Relaxed structures: Ge0.875Sn0.125/Si0.34375Ge0.65625 on Ge0.96875Sn0.03125(001)

Each layer is strained to the substrate's lattice, and an alloy is one quasirandom cell.

Bulk Si0.34375Ge0.65625, strained in its (001) plane (21 Ge and 11 Si atoms), relaxed in r2SCAN+rVV10:
32
Lattice="8.0299 0 0 0 8.0299 0 0 0 10.9734" pbc="T T T"
Ge 4.047 4.03 0.709
Ge 7.998 4.035 0.704
Ge 0.004 8.013 0.678
Ge 4.011 8.017 0.685
Ge 2.004 4.043 2.093
Si 6.026 4.043 2.093
Ge 1.999 8 2.086
Ge 6.031 8.002 2.085
Si 6.028 5.997 3.433
Ge 1.977 1.998 3.477
Ge 6.054 2.035 3.455
Si 2.003 6.029 3.454
Ge 4.02 1.984 4.842
Ge 4.019 6.046 4.784
Ge 8.027 6.018 4.807
Si 8.026 2.01 4.862
Si 8.002 0.01 6.167
Si 0.025 4.004 6.173
Ge 3.988 4.031 6.194
Si 4.044 8.014 6.186
Si 1.977 4.042 7.532
Ge 6.053 4.041 7.531
Ge 2.004 8.003 7.511
Si 6.027 8.002 7.508
Ge 2.003 2.036 8.884
Ge 6.025 1.977 8.877
Si 1.999 5.997 8.874
Si 6.03 6.05 8.867
Ge 4.019 6.018 10.222
Ge 8.025 6.022 10.227
Ge 4.019 2.013 10.284
Ge 8.025 2.01 10.29

A superlattice of the two layers (76 Ge, 15 Si and 5 Sn atoms), relaxed in r2SCAN:
96
Lattice="8.0299 0 0 0 8.0299 0 0 0 33.9628" pbc="T T T"
Ge 8.012 4.02 0.728
Ge 8.018 8.017 0.734
Ge 4.035 4.021 0.79
Ge 4.03 8.016 0.795
Ge 1.986 4.039 2.127
Ge 6.046 4.027 2.205
Ge 1.987 7.999 2.165
Ge 6.047 8.008 2.204
Ge 1.922 2.028 3.486
Ge 6.113 2.002 3.589
Ge 2.011 5.993 3.605
Ge 6.024 6.017 3.659
Ge 0.053 2.024 5.032
Sn 3.969 2.019 5.041
Ge 0.026 6.001 5.038
Ge 3.993 5.993 5.081
Ge 0.105 8.02 6.408
Ge 0.027 4.022 6.495
Ge 3.892 7.948 6.524
Ge 3.998 4.075 6.61
Sn 6.05 0.051 7.918
Ge 6.061 3.986 7.933
Ge 1.977 4.047 8.012
Ge 1.962 7.99 8.001
Ge 1.925 2.004 9.376
Ge 6.118 2.104 9.453
Ge 1.983 6.02 9.5
Sn 6.022 5.951 9.593
Ge 0.029 2.031 10.931
Sn 3.999 2.026 10.935
Ge 0.107 6.013 11.035
Ge 3.89 6.009 11.053
Ge 0.026 0.01 12.383
Ge 0.049 4.016 12.414
Ge 3.965 4.075 12.52
Ge 3.988 7.973 12.489
Ge 6.054 4.048 13.823
Ge 6.055 8 13.824
Ge 1.973 0.001 13.887
Ge 1.973 4.021 13.92
Ge 6.104 2.011 15.19
Ge 1.921 2.007 15.281
Ge 1.986 6.028 15.333
Ge 6.044 6.022 15.297
Sn 4.039 2.013 16.745
Ge 8.002 2.016 16.727
Ge 4.026 6.023 16.731
Ge 8.018 6.021 16.744
Ge 8.015 0 18.137
Ge 7.995 4.023 18.171
Ge 4.028 7.94 18.233
Ge 4.048 4.109 18.253
Ge 1.986 4.052 19.598
Si 6.043 4.058 19.6
Ge 1.978 7.994 19.576
Ge 6.051 7.99 19.607
Ge 1.978 1.997 20.974
Ge 6.055 2.04 20.959
Si 1.978 6.033 20.966
Si 6.055 5.995 20.96
Ge 4.02 1.984 22.347
Ge 0.001 6.018 22.347
Ge 4.018 6.047 22.279
Si 8.028 2.011 22.369
Si 8.003 0.016 23.687
Si 0.028 3.998 23.695
Ge 3.987 4.033 23.702
Si 4.045 8.012 23.693
Si 1.979 4.039 25.05
Ge 6.053 4.039 25.049
Ge 2.007 8.005 25.026
Si 6.026 8.003 25.023
Ge 2.006 2.035 26.404
Ge 6.025 1.974 26.398
Si 1.999 5.997 26.39
Si 6.032 6.052 26.385
Ge 4.018 6.017 27.74
Ge 4.018 2.012 27.804
Ge 8.028 2.005 27.815
Ge 8.028 6.024 27.751
Ge 4.049 4.027 29.2
Ge 7.999 4.034 29.2
Ge 0.011 8.01 29.188
Ge 4.007 8.017 29.175
Ge 2.009 4.041 30.588
Si 6.024 4.04 30.588
Ge 2.012 7.999 30.603
Ge 6.021 8 30.576
Si 6.014 5.998 31.921
Ge 1.983 2.008 31.992
Ge 6.05 2.028 31.953
Si 2.019 6.016 31.964
Ge 4.031 6.016 33.315
Ge 8.016 6.017 33.266
Ge 4.029 2.006 33.363
Si 8.019 2.005 33.357
